Relaxed structures: P42/mnm TiO2(110) on I4/mmm Ba2ZrO4(110)

2 cells of TiO2(110) on 1 of Ba2ZrO4(110), with [001] along [1-10]; the film is strained by +3.5% and +0.0% in the plane and +0.1% along its normal. The learned potential PET-MAD placed the film on the substrate, for up to three pairs of terminations. DFT then relaxed up to 6 Å on each side of the interface, with the rest of the substrate held and the rest of the film rigid, and the same atoms of each slab alone.

The interface (14 Ba, 76 O, 24 Ti and 7 Zr atoms), relaxed in r2SCAN+rVV10:
121
Lattice="5.9137 0 0 -2.9569 6.7154 0 0 0 53.76" pbc="T T F"
O 3.986 0.004 7.031
Zr 5.638 0.001 8.073
O 0.184 2.02 8.064
Ba 2.83 2.055 8.111
Ba -0.126 4.666 8.107
O 3.141 4.7 8.053
O 1.611 0 9.453
O 1.638 6.713 9.749
Zr 2.928 0 11.025
O 2.961 2.127 11.017
O -0.003 4.588 11.016
Ba 0.01 1.976 11.069
Ba 2.972 4.741 11.07
O 1.478 0 12.534
O 4.435 0 12.534
Zr 0 0 14.012
Ba 2.957 1.982 14.012
O 0 2.119 14.012
O 2.957 4.597 14.012
Ba 0 4.733 14.012
O 1.478 0 15.491
O 4.435 0 15.491
Zr 2.957 0 16.969
Ba 0 1.982 16.969
O 2.957 2.119 16.969
O 0 4.597 16.969
Ba 2.957 4.733 16.969
O 1.478 0 18.447
O 4.435 0 18.447
Zr 0 0 19.926
Ba 2.957 1.982 19.926
O 0 2.119 19.926
O 2.957 4.597 19.926
Ba 0 4.733 19.926
O 1.478 0 21.404
O 4.435 0 21.404
Ba 0.017 2.043 22.809
O 2.932 2.098 22.82
O -0.028 4.618 22.821
Ba 2.976 4.673 22.807
Zr 2.957 0 22.895
O 1.684 6.715 24.175
O 1.832 0.001 24.664
O 0.183 2.041 25.529
O 3.142 4.674 25.529
Zr 5.906 -0.001 25.634
Ba 2.987 2.143 25.991
Ba 0.03 4.571 25.991
O 1.511 6.715 27.181
O -1.422 3.321 28.05
O 1.54 3.392 28.049
Ti 4.395 0 28.98
O 0.103 1.261 29.147
O 2.943 1.255 29.102
O 3.058 5.449 29.146
O -0.016 5.457 29.1
Ti 0.06 3.165 29.232
Ti 3.016 3.55 29.219
Ti -1.398 6.714 29.522
O -1.409 3.352 30.554
O 1.527 3.357 30.553
O -1.41 6.713 31.291
O 1.535 6.711 31.27
Ti 0.001 0.178 32.546
O 0.062 2.034 32.525
O 3.016 2.08 32.523
Ti 1.616 3.325 32.494
Ti -1.484 3.377 32.492
O 3.019 4.626 32.518
O 0.056 4.669 32.535
Ti 0.105 6.519 32.568
O -1.419 6.711 33.781
O 1.538 6.711 33.781
O -1.419 3.351 34.509
O 1.538 3.351 34.509
O 0.061 1.293 35.77
O 3.018 1.293 35.77
Ti 0.06 3.353 35.77
Ti 3.017 3.353 35.77
O 0.059 5.411 35.768
O 3.016 5.411 35.768
Ti -1.418 6.71 35.77
Ti 1.539 6.71 35.77
O -1.419 3.353 37.03
O 1.538 3.353 37.03
O -1.419 6.709 37.757
O 1.538 6.709 37.757
O 0.059 2.054 39.017
O 3.016 2.054 39.017
Ti -1.418 3.353 39.019
Ti 1.539 3.353 39.019
O 0.061 4.651 39.019
O 3.018 4.651 39.019
Ti -2.897 6.71 39.018
Ti 0.06 6.71 39.018
O -1.419 6.711 40.279
O 1.538 6.711 40.279
O -1.419 3.351 41.006
O 1.538 3.351 41.006
Ti 0.054 3.57 42.172
Ti 3.011 3.57 42.172
O 0.058 5.377 42.241
O 3.015 5.377 42.241
O 0.063 1.306 42.275
O 3.02 1.306 42.275
Ti 1.547 0.137 42.359
Ti 4.504 0.137 42.359
O -1.418 3.374 43.515
O 1.538 3.374 43.515
O -1.414 6.683 44.212
O 1.543 6.683 44.212
Ti -1.417 3.34 45.324
Ti 1.539 3.34 45.324
O 0.059 2.078 45.614
O 3.016 2.078 45.614
O 0.062 4.573 45.639
O 3.018 4.573 45.639
Ti -2.903 6.705 45.668
Ti 0.053 6.705 45.668
O -1.42 6.695 46.729
O 1.537 6.695 46.729

The strained slab of P42/mnm TiO2(110) alone (48 O and 24 Ti atoms), relaxed in r2SCAN+rVV10:
72
Lattice="5.9137 0 0 -2.9569 6.7154 0 0 0 32" pbc="T T F"
O -1.405 3.332 6.668
O 1.552 3.332 6.668
Ti 0.075 3.331 7.73
Ti 3.032 3.337 7.73
O 0.073 1.218 7.755
O 3.03 1.218 7.756
O 0.073 5.439 7.771
O 3.03 5.439 7.771
Ti -1.407 6.692 8.058
Ti 1.548 6.69 8.058
O -1.406 3.332 9.186
O 1.551 3.332 9.186
O 1.55 0.004 9.872
O 4.507 0.004 9.872
Ti -1.405 3.487 11.04
Ti 1.552 3.487 11.04
O 0.072 4.656 11.128
O 3.029 4.656 11.128
Ti 0.072 0.202 11.215
Ti 3.029 0.202 11.214
O 0.071 2.015 11.152
O 3.029 2.015 11.152
O -1.407 6.708 12.388
O 1.55 6.708 12.388
O -1.407 3.348 13.116
O 1.55 3.348 13.116
O 0.072 1.29 14.377
O 3.029 1.29 14.377
Ti 0.071 3.35 14.376
Ti 3.028 3.35 14.376
O 0.07 5.409 14.375
O 3.027 5.409 14.375
Ti -1.407 6.707 14.377
Ti 1.55 6.707 14.377
O -1.407 3.35 15.637
O 1.55 3.35 15.637
O -1.407 6.706 16.364
O 1.55 6.706 16.364
O 0.07 2.051 17.624
O 3.027 2.051 17.624
Ti -1.407 3.35 17.625
Ti 1.55 3.35 17.625
O 0.072 4.648 17.626
O 3.029 4.648 17.626
Ti -2.886 6.707 17.625
Ti 0.071 6.707 17.625
O -1.407 6.708 18.885
O 1.55 6.708 18.885
O -1.407 3.348 19.613
O 1.55 3.348 19.613
Ti 0.066 3.567 20.779
Ti 3.023 3.567 20.779
O 0.069 5.374 20.848
O 3.026 5.374 20.848
O 0.074 1.303 20.882
O 3.031 1.303 20.882
Ti 1.559 0.134 20.965
Ti 4.516 0.134 20.965
O -1.407 3.371 22.122
O 1.55 3.371 22.122
O -1.403 6.681 22.819
O 1.554 6.681 22.819
Ti -1.406 3.337 23.931
Ti 1.551 3.337 23.931
O 0.071 2.075 24.221
O 3.027 2.075 24.221
O 0.073 4.57 24.246
O 3.03 4.57 24.246
Ti -2.892 6.702 24.275
Ti 0.065 6.702 24.275
O -1.408 6.692 25.335
O 1.548 6.692 25.335
